Relaxed structures from a DFT study of an N dangling bond (backed by three Ga) near the interface of Al2O3 on GaN(0001)

They can include metastable forms and reference structures, such as a clean host or a free molecule. Learned potentials proposed many of the starting structures, and made any amorphous part.

A reaction's end (Al52Ga75H5N75O79, net moment 1 μB), relaxed in r2SCAN:
286
Lattice="11.4785 0 0 -0.4415 11.47 0 -0.3313 -0.3754 23.6772" pbc="T T T"
N 7.852 5.498 0.041
N 0.792 10.079 0.03
N 8.728 2.461 0.111
N 2.517 4.005 0.068
N 10.942 4.79 0.13
N 6.536 0.172 0.231
N 4.741 6.265 0.175
N 6.956 8.555 0.152
N 3.9 9.362 0.188
N 1.677 7.056 0.254
N 10.034 7.836 0.295
N 9.149 10.891 0.28
N 0.331 1.693 0.446
Ga 5.155 1.483 0.67
Ga 2.175 2.199 0.706
Ga 7.34 3.741 0.676
Ga 2.54 10.625 0.742
Ga 10.444 3.028 0.788
Ga 4.303 4.468 0.751
Ga 1.218 5.237 0.803
Ga 9.562 6.01 0.809
Ga 6.548 6.752 0.776
Ga 3.473 7.573 0.822
Ga 0.335 8.35 0.835
Ga 5.662 9.829 0.828
Ga 10.957 11.31 0.807
Ga 8.296 0.734 0.853
Ga 8.673 9.087 0.888
N 5.18 1.441 2.662
N 2.119 2.205 2.69
N 10.483 2.981 2.745
N 7.385 3.73 2.676
N 4.299 4.491 2.714
N 1.22 5.261 2.745
N 6.523 6.787 2.735
N 2.534 10.621 2.708
N 8.282 0.693 2.779
N 9.603 6.018 2.758
N 3.429 7.562 2.758
N 0.347 8.326 2.769
N 8.713 9.092 2.81
N 5.642 9.855 2.764
N 10.944 11.359 2.758
Ga 3.431 0.932 3.349
Ga 5.63 3.215 3.334
Ga 6.501 0.185 3.369
Ga 0.347 1.696 3.351
Ga 8.71 2.485 3.382
Ga 2.544 3.98 3.37
Ga 10.934 4.756 3.397
Ga 7.831 5.498 3.365
Ga 4.756 6.273 3.36
Ga 1.666 7.041 3.396
Ga 10.05 7.805 3.394
Ga 6.948 8.568 3.409
Ga 3.863 9.356 3.373
Ga 0.793 10.105 3.409
Ga 9.167 10.882 3.408
N 6.511 0.179 5.318
N 3.418 0.931 5.307
N 0.339 1.69 5.315
N 8.729 2.467 5.335
N 5.636 3.221 5.295
N 2.533 3.982 5.326
N 10.935 4.749 5.347
N 7.84 5.513 5.317
N 4.752 6.287 5.313
N 1.656 7.039 5.343
N 10.054 7.805 5.343
N 3.86 9.353 5.324
N 6.958 8.585 5.351
N 0.778 10.1 5.35
N 9.174 10.879 5.353
Ga 4.31 4.497 5.93
Ga 11.383 -0.087 5.992
Ga 8.279 0.678 5.971
Ga 5.18 1.445 5.952
Ga 2.096 2.196 5.973
Ga 10.501 2.959 5.979
Ga 7.397 3.735 5.96
Ga 1.217 5.258 5.992
Ga 9.601 6.021 5.971
Ga 6.523 6.793 5.955
Ga 3.425 7.564 5.952
Ga 0.337 8.316 5.991
Ga 8.737 9.088 5.981
Ga 5.627 9.868 5.963
Ga 2.538 10.624 5.977
N -0.084 -0.101 7.946
N 8.284 0.666 7.923
N 5.168 1.448 7.897
N 2.089 2.194 7.935
N 10.51 2.948 7.94
N 7.405 3.736 7.911
N 4.309 4.507 7.873
N 9.598 6.017 7.92
N 6.534 6.812 7.899
N 3.419 7.569 7.9
N 0.339 8.307 7.943
N 8.757 9.087 7.929
N 5.625 9.881 7.909
N 2.524 10.623 7.923
N 1.209 5.256 7.961
Ga 8.731 2.448 8.547
Ga 5.626 3.228 8.512
Ga 2.565 3.975 8.538
Ga 4.762 6.298 8.49
Ga 6.969 8.615 8.521
Ga 3.857 9.359 8.539
Ga 6.502 0.202 8.565
Ga 3.417 0.925 8.58
Ga 0.338 1.663 8.624
Ga 10.896 4.744 8.581
Ga 7.834 5.526 8.564
Ga 1.671 7.052 8.577
Ga 10.057 7.784 8.588
Ga 0.781 10.079 8.612
Ga 9.186 10.876 8.583
N 5.623 3.247 10.442
N 4.775 6.32 10.412
N 6.475 0.257 10.514
N 3.393 0.916 10.534
N 8.736 2.45 10.485
N 2.596 3.973 10.496
N 7.806 5.532 10.527
N 10.06 7.75 10.54
N 6.979 8.668 10.452
N 3.847 9.373 10.476
N 9.209 10.885 10.53
N 0.333 1.628 10.616
N 10.87 4.741 10.556
N 1.693 7.025 10.559
N 0.791 10.014 10.575
Ga 1.22 5.211 11.001
Ga 10.473 2.925 11.146
Ga 7.387 3.715 11.051
Ga 4.371 4.557 11.067
Ga 6.503 6.87 11.075
Ga 3.484 7.588 11.085
Ga 8.765 9.108 11.095
Ga 5.621 9.928 11.068
Ga 8.272 0.668 11.186
Ga 5.125 1.521 11.182
Ga 2.112 2.205 11.173
Ga 0.331 8.231 11.25
Ga 2.529 10.602 11.203
Ga 9.53 6.019 11.278
Ga -0.517 11.265 11.303
H 8.305 0.609 12.719
O 1.108 5.016 12.832
O 6.577 7.393 12.839
O 7.317 3.351 12.873
O 4.794 4.791 12.905
O 3.887 7.525 12.885
O 9.07 8.964 12.923
O 5.317 10.025 12.879
O 4.725 1.966 12.968
O 1.842 2.429 13.004
O 10.412 3.001 13.086
O 9.036 6.134 13.138
O 0.218 7.836 13.148
O -0.253 10.7 13.099
O 2.544 10.812 13.08
Al 5.616 3.322 13.749
Al 8.137 7.674 13.665
Al 0.55 3.564 13.781
Al 5.292 8.415 13.805
Al 8.741 2.911 13.888
Al 4.052 6.08 13.902
Al 0.852 6.373 13.927
Al 4.141 10.931 13.96
Al 10.567 9.19 14.075
Al 1.135 11.091 14.31
Al 2.926 2.36 14.43
O 2.448 6.188 14.735
O 8.684 1.341 14.756
O -0.262 5.247 14.846
O 6.964 8.639 14.847
Al 9.361 5.749 14.916
O 5.58 0.483 15.002
O 4.145 3.598 14.98
O 4.259 9.446 14.976
O 5.079 6.873 15.069
O 9.638 7.64 15.1
O 0.467 0.75 15.207
O 3.119 0.705 15.169
O 6.671 2.985 15.222
O 8.976 4.04 15.175
O 0.707 9.561 15.218
O 9.451 10.264 15.217
O 1.432 3.107 15.311
Al 10.184 0.518 15.375
Al 7.057 1.187 15.592
O 7.536 5.964 15.664
Al 7.965 9.66 15.929
Al 6.502 7.34 16.125
Al 7.461 4.24 16.278
Al 4.538 0.851 16.494
Al 2.472 6.519 16.469
Al 0.685 2.015 16.62
Al -0.114 5.163 16.648
O 7.272 11.109 16.562
Al 4.332 3.964 16.708
Al 4.098 9.188 16.666
O 10.367 1.538 16.806
O 0.76 6.669 16.807
O 2.654 8.219 16.836
Al 0.96 8.948 16.861
O 9.752 5.858 16.962
Al 9.593 7.638 17.027
O 7.954 8.299 17.081
O 6.173 1.459 17.209
O 3.825 2.365 17.265
O 5.911 4.529 17.353
O 3.198 5.21 17.393
O 5.346 8.077 17.354
O 10.738 8.923 17.434
O 0.124 3.645 17.487
O 4.008 10.774 17.47
O 8.51 3.848 17.76
Al 9.542 2.474 18.015
Al 7.156 0.372 18.079
O 1.549 1.39 18.108
O 1.541 9.803 18.435
O 8.512 1.196 18.739
Al 9.049 5.385 18.692
Al 3.286 2.307 18.947
O 9.674 7.243 19.011
Al 5.074 7.683 19.059
Al 10.279 9.334 19.114
Al 1.561 -0.06 19.158
Al 5.882 4.639 19.179
O 5.928 10.804 19.261
O -0.616 11.052 19.314
Al 0.317 3.525 19.366
O 2.149 3.674 19.361
O 10.694 4.993 19.417
Al 2.924 5.324 19.368
O 4.64 6.015 19.393
O 1.651 6.637 19.427
O 3.751 8.82 19.43
O 8.692 10.141 19.359
Al 4.118 10.655 19.37
O 10.574 2.241 19.469
O 3.416 0.595 19.596
Al 1.947 8.44 19.643
Al 9.875 0.533 19.683
O 4.803 3.272 19.661
O 7.522 5.212 19.698
Al -0.22 6.684 19.827
O 6.499 8.097 19.937
Al 7.128 9.684 19.865
O 0.111 8.51 20.085
O 1.213 11.086 21.087
O 6.718 2.095 21.339
O 0.538 3.737 21.282
O 3.048 5.149 21.296
O 4.001 10.61 21.334
O 9.274 0.635 21.392
O 3.391 2.282 21.546
Al 5.224 2.946 21.539
O 5.795 4.775 21.532
O 2.048 8.585 21.475
O 8.955 3.864 21.579
Al 7.589 5.132 21.645
O 10.76 6.335 21.56
O 7.245 9.752 21.637
Al 3.182 0.443 21.662
O 8.008 6.918 21.728
O 4.832 7.636 21.743
O 10.022 9.268 21.743
H 0.432 1.028 21.752
Al 2.229 3.655 21.848
Al 0.487 9.546 21.759
Al 8.331 2.139 21.9
Al 10.591 4.544 21.931
Al 6.625 8.07 21.889
H 0.077 1.641 21.988
Al 4.474 5.897 21.994
Al 3.663 8.99 22.009
Al 9.608 7.538 22.148
Al 8.761 10.489 22.136
H 6.24 -0.236 22.887
H 1.35 6.709 22.91
N 3.086 0.507 23.642
N 5.249 2.866 23.648

A reaction's end (Al52Ga75H5N75O79, net moment 1 μB), relaxed in r2SCAN:
286
Lattice="11.4785 0 0 -0.4415 11.47 0 -0.3313 -0.3754 23.6772" pbc="T T T"
N 7.851 5.498 0.041
N 0.792 10.079 0.031
N 8.728 2.461 0.111
N 2.517 4.005 0.066
N 10.941 4.79 0.131
N 6.536 0.172 0.232
N 4.74 6.265 0.176
N 6.955 8.555 0.153
N 3.899 9.362 0.188
N 1.676 7.056 0.254
N 10.034 7.836 0.296
N 9.148 10.891 0.28
N 0.33 1.692 0.446
Ga 5.155 1.483 0.669
Ga 2.175 2.199 0.705
Ga 7.339 3.741 0.676
Ga 2.54 10.625 0.742
Ga 10.444 3.027 0.788
Ga 4.303 4.467 0.75
Ga 1.218 5.236 0.802
Ga 9.561 6.01 0.809
Ga 6.548 6.752 0.776
Ga 3.472 7.572 0.822
Ga 0.335 8.35 0.835
Ga 5.662 9.828 0.828
Ga 10.957 11.31 0.807
Ga 8.296 0.734 0.853
Ga 8.673 9.087 0.888
N 5.179 1.44 2.662
N 2.119 2.205 2.689
N 10.483 2.981 2.745
N 7.385 3.729 2.677
N 4.298 4.491 2.714
N 1.22 5.261 2.745
N 6.523 6.787 2.735
N 2.533 10.621 2.708
N 8.281 0.693 2.78
N 9.602 6.018 2.758
N 3.429 7.562 2.758
N 0.347 8.326 2.769
N 8.713 9.092 2.81
N 5.641 9.855 2.764
N 10.944 11.359 2.758
Ga 3.43 0.932 3.348
Ga 5.63 3.214 3.334
Ga 6.501 0.185 3.369
Ga 0.347 1.696 3.351
Ga 8.71 2.484 3.382
Ga 2.543 3.98 3.369
Ga 10.934 4.756 3.396
Ga 7.831 5.498 3.366
Ga 4.755 6.272 3.36
Ga 1.666 7.041 3.396
Ga 10.049 7.805 3.394
Ga 6.947 8.568 3.409
Ga 3.862 9.356 3.373
Ga 0.793 10.105 3.409
Ga 9.167 10.882 3.408
N 6.51 0.179 5.318
N 3.418 0.931 5.306
N 0.339 1.689 5.315
N 8.728 2.467 5.335
N 5.635 3.221 5.295
N 2.533 3.982 5.326
N 10.934 4.748 5.347
N 7.84 5.513 5.317
N 4.752 6.287 5.313
N 1.656 7.038 5.343
N 10.053 7.805 5.343
N 3.86 9.353 5.324
N 0.777 10.1 5.35
N 6.958 8.585 5.351
N 9.173 10.878 5.353
Ga 4.309 4.496 5.93
Ga 11.383 -0.088 5.992
Ga 8.278 0.678 5.971
Ga 5.179 1.445 5.952
Ga 2.095 2.196 5.973
Ga 10.501 2.959 5.979
Ga 7.396 3.735 5.961
Ga 1.217 5.258 5.992
Ga 9.601 6.021 5.971
Ga 6.522 6.793 5.955
Ga 3.424 7.563 5.952
Ga 0.336 8.316 5.991
Ga 8.736 9.088 5.981
Ga 5.627 9.868 5.963
Ga 2.538 10.624 5.977
N -0.084 -0.102 7.946
N 8.283 0.666 7.923
N 5.167 1.447 7.897
N 2.088 2.194 7.935
N 10.509 2.948 7.94
N 7.404 3.736 7.911
N 4.309 4.507 7.873
N 9.598 6.016 7.92
N 6.534 6.812 7.899
N 3.419 7.569 7.9
N 0.338 8.306 7.943
N 8.756 9.087 7.929
N 5.624 9.881 7.909
N 2.524 10.623 7.923
N 1.208 5.256 7.961
Ga 8.731 2.448 8.547
Ga 5.625 3.228 8.512
Ga 2.564 3.975 8.537
Ga 4.761 6.298 8.49
Ga 6.968 8.615 8.521
Ga 3.856 9.359 8.539
Ga 6.501 0.202 8.565
Ga 3.416 0.924 8.579
Ga 0.337 1.662 8.623
Ga 10.896 4.744 8.581
Ga 7.834 5.526 8.564
Ga 1.67 7.052 8.577
Ga 10.056 7.784 8.588
Ga 0.78 10.079 8.612
Ga 9.186 10.876 8.584
N 5.622 3.246 10.442
N 4.774 6.32 10.412
N 6.474 0.257 10.515
N 3.392 0.916 10.534
N 8.736 2.45 10.485
N 2.596 3.973 10.495
N 7.806 5.531 10.527
N 10.059 7.75 10.54
N 6.978 8.669 10.453
N 3.847 9.373 10.476
N 9.208 10.885 10.53
N 0.332 1.627 10.615
N 10.869 4.741 10.556
N 1.693 7.025 10.559
N 0.79 10.013 10.575
Ga 1.219 5.211 11
Ga 10.473 2.925 11.146
Ga 7.387 3.715 11.051
Ga 4.37 4.558 11.067
Ga 6.502 6.87 11.076
Ga 3.484 7.588 11.085
Ga 8.765 9.108 11.095
Ga 5.62 9.928 11.069
Ga 8.272 0.667 11.187
Ga 5.123 1.521 11.183
Ga 2.111 2.205 11.17
Ga 0.331 8.231 11.25
Ga 2.528 10.601 11.204
Ga 9.53 6.018 11.278
Ga -0.518 11.264 11.303
H 8.305 0.607 12.72
O 1.108 5.015 12.831
O 6.578 7.393 12.839
O 7.316 3.349 12.873
O 4.795 4.792 12.905
O 3.888 7.525 12.885
O 9.07 8.964 12.923
O 5.315 10.026 12.879
O 4.718 1.97 12.97
O 1.842 2.428 13
O 10.413 3 13.087
O 9.036 6.134 13.138
O 0.218 7.835 13.147
O -0.253 10.701 13.1
O 2.543 10.81 13.08
Al 5.616 3.323 13.75
Al 8.138 7.674 13.665
Al 0.552 3.561 13.78
Al 5.293 8.417 13.805
Al 8.742 2.911 13.889
Al 4.053 6.08 13.902
Al 0.853 6.373 13.926
Al 4.139 10.932 13.963
Al 10.567 9.19 14.075
Al 1.135 11.088 14.311
Al 2.934 2.357 14.421
O 2.449 6.187 14.734
O 8.686 1.342 14.756
O -0.26 5.249 14.848
O 6.964 8.64 14.847
Al 9.363 5.749 14.916
O 5.582 0.485 15.001
O 4.147 3.599 14.98
O 4.26 9.447 14.978
O 5.079 6.873 15.07
O 9.637 7.641 15.101
O 0.47 0.747 15.211
O 3.124 0.702 15.166
O 6.672 2.985 15.222
O 8.976 4.041 15.174
O 0.706 9.557 15.218
O 9.452 10.265 15.218
O 1.438 3.104 15.306
Al 10.187 0.52 15.376
Al 7.059 1.187 15.592
O 7.536 5.965 15.666
Al 7.966 9.66 15.928
Al 6.502 7.341 16.125
Al 7.461 4.241 16.277
Al 4.54 0.852 16.494
Al 2.476 6.521 16.468
Al 0.69 2.019 16.619
Al -0.11 5.17 16.65
O 7.272 11.109 16.561
Al 4.331 3.964 16.708
Al 4.1 9.19 16.667
O 10.37 1.548 16.802
O 0.761 6.68 16.803
O 2.658 8.22 16.836
Al 0.959 8.937 16.86
O 9.755 5.859 16.961
Al 9.591 7.638 17.027
O 7.953 8.3 17.081
O 6.175 1.46 17.209
O 3.826 2.365 17.266
O 5.91 4.529 17.352
O 3.196 5.209 17.393
O 5.347 8.078 17.355
O 10.736 8.923 17.433
O 0.137 3.652 17.485
O 4.01 10.776 17.471
O 8.51 3.849 17.76
Al 9.539 2.473 18.015
Al 7.156 0.371 18.079
O 1.55 1.392 18.109
O 1.539 9.8 18.433
O 8.513 1.194 18.738
Al 9.049 5.386 18.692
Al 3.285 2.306 18.948
O 9.672 7.242 19.011
Al 5.074 7.684 19.06
Al 10.28 9.336 19.113
Al 1.563 -0.061 19.156
Al 5.882 4.638 19.179
O 5.929 10.803 19.262
O -0.615 11.053 19.312
Al 0.318 3.526 19.364
O 2.151 3.674 19.365
O 10.694 4.994 19.416
Al 2.923 5.325 19.369
O 4.64 6.015 19.392
O 1.649 6.637 19.426
O 3.751 8.82 19.43
O 8.694 10.141 19.361
Al 4.12 10.655 19.371
O 10.574 2.243 19.466
O 3.417 0.594 19.597
Al 1.946 8.44 19.643
Al 9.877 0.534 19.683
O 4.804 3.272 19.661
O 7.521 5.211 19.698
Al -0.221 6.685 19.828
O 6.499 8.097 19.938
Al 7.13 9.684 19.866
O 0.109 8.51 20.086
O 1.214 11.083 21.086
O 6.719 2.095 21.339
O 0.537 3.738 21.281
O 3.048 5.151 21.296
O 4.002 10.609 21.334
O 9.275 0.637 21.392
O 3.392 2.281 21.546
Al 5.223 2.945 21.539
O 5.794 4.775 21.533
O 2.047 8.584 21.476
O 8.954 3.864 21.579
Al 7.588 5.132 21.645
O 10.759 6.335 21.561
O 7.245 9.752 21.637
Al 3.182 0.442 21.661
O 8.008 6.918 21.729
O 4.832 7.636 21.744
O 10.022 9.268 21.745
H 0.435 1.027 21.759
Al 2.229 3.656 21.846
Al 0.487 9.545 21.76
Al 8.33 2.139 21.9
Al 10.59 4.544 21.931
Al 6.625 8.071 21.89
H 0.084 1.652 21.97
Al 4.474 5.897 21.995
Al 3.662 8.99 22.009
Al 9.607 7.539 22.148
Al 8.761 10.489 22.136
H 6.24 -0.237 22.888
H 1.349 6.71 22.911
N 3.086 0.506 23.641
N 5.249 2.865 23.648

A reaction's end (Al52Ga75H5N75O79, net moment 1 μB), relaxed in r2SCAN:
286
Lattice="11.4785 0 0 -0.4415 11.47 0 -0.3313 -0.3754 23.6772" pbc="T T T"
N 7.856 5.497 0.042
N 0.791 10.075 0.039
N 8.737 2.458 0.114
N 2.52 3.999 0.063
N 10.946 4.785 0.137
N 6.535 0.172 0.232
N 0.328 1.684 0.204
N 4.743 6.262 0.175
N 6.958 8.555 0.153
N 3.901 9.361 0.189
N 1.679 7.056 0.254
N 10.035 7.831 0.299
N 9.151 10.891 0.283
Ga 5.155 1.483 0.672
Ga 2.155 2.192 0.697
Ga 7.35 3.739 0.68
Ga 4.306 4.462 0.747
Ga 2.541 10.623 0.743
Ga 10.469 3.007 0.78
Ga 1.224 5.235 0.799
Ga 9.566 6.004 0.814
Ga 6.551 6.75 0.776
Ga 3.475 7.57 0.821
Ga 0.335 8.348 0.84
Ga 5.663 9.828 0.828
Ga 10.963 11.33 0.8
Ga 8.296 0.732 0.852
Ga 8.677 9.087 0.889
N 5.18 1.44 2.663
N 2.108 2.2 2.67
N 10.496 2.971 2.728
N 7.391 3.728 2.679
N 4.301 4.487 2.711
N 1.224 5.26 2.742
N 6.526 6.786 2.735
N 2.535 10.62 2.707
N 10.949 11.371 2.741
N 8.283 0.692 2.779
N 9.606 6.014 2.76
N 3.431 7.561 2.757
N 0.348 8.326 2.772
N 8.717 9.091 2.811
N 5.643 9.854 2.764
Ga 3.427 0.934 3.341
Ga 5.634 3.213 3.333
Ga 6.502 0.185 3.369
Ga 0.35 1.695 3.359
Ga 8.72 2.484 3.376
Ga 2.544 3.973 3.361
Ga 10.938 4.748 3.39
Ga 7.834 5.497 3.367
Ga 4.757 6.27 3.358
Ga 1.668 7.04 3.395
Ga 10.052 7.802 3.395
Ga 6.95 8.568 3.409
Ga 3.864 9.356 3.373
Ga 0.791 10.109 3.403
Ga 9.174 10.884 3.401
N 6.512 0.179 5.318
N 3.418 0.932 5.301
N 0.342 1.689 5.317
N 8.733 2.467 5.331
N 5.638 3.221 5.294
N 2.535 3.979 5.32
N 10.937 4.746 5.342
N 7.842 5.513 5.318
N 4.754 6.286 5.312
N 1.658 7.037 5.342
N 10.056 7.804 5.344
N 3.861 9.353 5.324
N 0.778 10.101 5.346
N 9.178 10.878 5.348
N 6.96 8.585 5.351
Ga 5.18 1.444 5.949
Ga 4.31 4.495 5.927
Ga 11.385 -0.089 5.992
Ga 8.282 0.678 5.967
Ga 2.098 2.196 5.974
Ga 10.503 2.959 5.979
Ga 7.399 3.734 5.958
Ga 1.219 5.256 5.988
Ga 9.604 6.02 5.969
Ga 6.524 6.792 5.954
Ga 3.426 7.563 5.951
Ga 0.339 8.316 5.989
Ga 8.739 9.089 5.978
Ga 5.628 9.868 5.962
Ga 2.538 10.625 5.974
N -0.083 -0.102 7.946
N 8.285 0.666 7.92
N 5.168 1.447 7.895
N 2.09 2.195 7.934
N 10.511 2.948 7.94
N 7.406 3.735 7.909
N 4.31 4.507 7.871
N 9.6 6.016 7.919
N 6.535 6.812 7.898
N 3.42 7.569 7.899
N 0.34 8.307 7.941
N 8.758 9.087 7.927
N 5.626 9.881 7.909
N 2.525 10.623 7.921
N 1.21 5.256 7.958
Ga 8.732 2.448 8.545
Ga 5.627 3.228 8.51
Ga 2.566 3.975 8.537
Ga 4.762 6.298 8.489
Ga 6.97 8.615 8.52
Ga 3.857 9.36 8.538
Ga 6.503 0.202 8.562
Ga 3.418 0.925 8.579
Ga 0.339 1.663 8.623
Ga 10.898 4.744 8.58
Ga 7.836 5.525 8.562
Ga 1.671 7.052 8.575
Ga 10.058 7.784 8.586
Ga 0.782 10.079 8.612
Ga 9.187 10.876 8.582
N 5.622 3.248 10.44
N 4.775 6.32 10.412
N 6.475 0.256 10.512
N 3.393 0.917 10.534
N 8.736 2.45 10.483
N 2.596 3.974 10.496
N 7.807 5.532 10.525
N 10.061 7.751 10.539
N 6.979 8.669 10.452
N 3.847 9.374 10.476
N 9.209 10.885 10.529
N 0.334 1.629 10.616
N 10.87 4.741 10.555
N 1.693 7.026 10.559
N 0.792 10.014 10.575
Ga 7.387 3.716 11.049
Ga 1.22 5.212 11.001
Ga 10.472 2.925 11.144
Ga 4.37 4.558 11.067
Ga 6.503 6.871 11.074
Ga 3.484 7.588 11.085
Ga 8.766 9.109 11.094
Ga 5.622 9.928 11.067
Ga 8.273 0.668 11.184
Ga 5.126 1.521 11.18
Ga 2.112 2.206 11.173
Ga 2.529 10.603 11.204
Ga 9.53 6.019 11.276
Ga 0.332 8.232 11.25
Ga -0.517 11.265 11.301
H 8.306 0.609 12.718
O 1.107 5.02 12.833
O 6.577 7.393 12.839
O 7.314 3.353 12.872
O 4.788 4.791 12.907
O 3.885 7.524 12.886
O 9.07 8.964 12.923
O 5.317 10.023 12.879
O 4.728 1.965 12.966
O 1.84 2.433 13.004
O 10.408 3.002 13.084
O 9.035 6.135 13.137
O -0.254 10.702 13.098
O 2.544 10.816 13.082
O 0.219 7.84 13.151
Al 5.612 3.322 13.748
Al 8.136 7.675 13.665
Al 0.544 3.567 13.779
Al 5.291 8.413 13.806
Al 8.738 2.911 13.886
Al 4.047 6.08 13.905
Al 0.849 6.375 13.93
Al 4.142 10.927 13.958
Al 10.566 9.194 14.074
Al 1.132 11.1 14.31
Al 2.917 2.366 14.436
O 2.445 6.191 14.741
O 8.676 1.341 14.754
O -0.266 5.247 14.845
O 6.963 8.638 14.849
Al 9.359 5.748 14.915
O 5.571 0.483 15.005
O 4.14 3.599 14.984
O 4.257 9.445 14.979
O 5.078 6.873 15.069
O 9.638 7.64 15.101
O 3.107 0.712 15.175
O 0.456 0.758 15.2
O 6.665 2.986 15.222
O 8.972 4.039 15.174
O 0.706 9.573 15.223
O 9.448 10.264 15.218
O 1.424 3.114 15.31
Al 10.176 0.52 15.373
Al 7.049 1.188 15.591
O 7.534 5.965 15.663
Al 7.963 9.659 15.931
Al 6.5 7.339 16.126
Al 7.457 4.241 16.276
Al 4.528 0.853 16.495
Al 2.464 6.519 16.478
Al 0.675 2.018 16.617
Al -0.118 5.156 16.649
O 7.266 11.108 16.563
Al 4.329 3.966 16.712
Al 4.094 9.188 16.669
O 10.355 1.537 16.806
O 0.755 6.657 16.818
O 2.645 8.222 16.841
Al 0.961 8.969 16.868
O 9.748 5.854 16.962
Al 9.596 7.635 17.026
O 7.956 8.299 17.083
O 6.168 1.46 17.209
O 3.822 2.367 17.272
O 5.909 4.534 17.352
O 3.196 5.21 17.401
O 5.343 8.077 17.357
O 10.739 8.923 17.436
O 0.123 3.64 17.489
O 4 10.776 17.473
O 8.504 3.845 17.76
Al 9.528 2.467 18.017
Al 7.147 0.371 18.08
O 1.539 1.392 18.096
O 1.541 9.813 18.446
Al 9.051 5.382 18.693
O 8.504 1.187 18.75
Al 3.295 2.312 18.958
O 9.676 7.241 19.011
Al 5.072 7.684 19.064
Al 10.276 9.329 19.116
Al 1.552 -0.043 19.159
Al 5.884 4.639 19.179
O 5.918 10.805 19.263
O -0.618 11.047 19.306
Al 0.315 3.512 19.368
O 2.15 3.67 19.378
O 10.698 4.989 19.419
Al 2.923 5.325 19.375
O 4.641 6.015 19.399
O 1.651 6.639 19.434
O 3.747 8.819 19.432
O 8.691 10.142 19.374
Al 4.106 10.656 19.373
O 10.562 2.24 19.468
O 3.394 0.596 19.604
Al 1.942 8.443 19.647
Al 9.879 0.529 19.683
O 4.814 3.268 19.659
O 7.524 5.212 19.699
Al -0.219 6.681 19.828
O 6.497 8.102 19.941
Al 7.122 9.691 19.87
O 0.107 8.508 20.088
O 1.188 11.089 21.118
H 0.951 1.459 21.162
O 6.737 2.087 21.34
O 0.527 3.717 21.295
O 3.045 5.145 21.298
O 3.987 10.614 21.332
O 9.337 0.647 21.414
Al 5.243 2.941 21.548
O 5.798 4.772 21.535
O 2.042 8.596 21.477
O 3.435 2.287 21.558
O 8.957 3.866 21.582
Al 7.59 5.134 21.648
O 10.76 6.33 21.562
O 7.243 9.763 21.641
Al 3.173 0.455 21.674
O 8.006 6.921 21.729
O 4.83 7.636 21.744
Al 2.233 3.638 21.84
O 10.02 9.26 21.75
Al 0.473 9.536 21.775
Al 8.347 2.141 21.907
Al 10.59 4.541 21.941
Al 6.624 8.075 21.892
Al 4.473 5.894 21.994
Al 3.66 8.993 22.011
Al 8.766 10.487 22.14
Al 9.606 7.531 22.153
H 6.24 -0.236 22.888
H -0.025 1.296 22.858
H 1.35 6.709 22.911
N 3.086 0.507 23.647
N 5.261 2.864 23.653
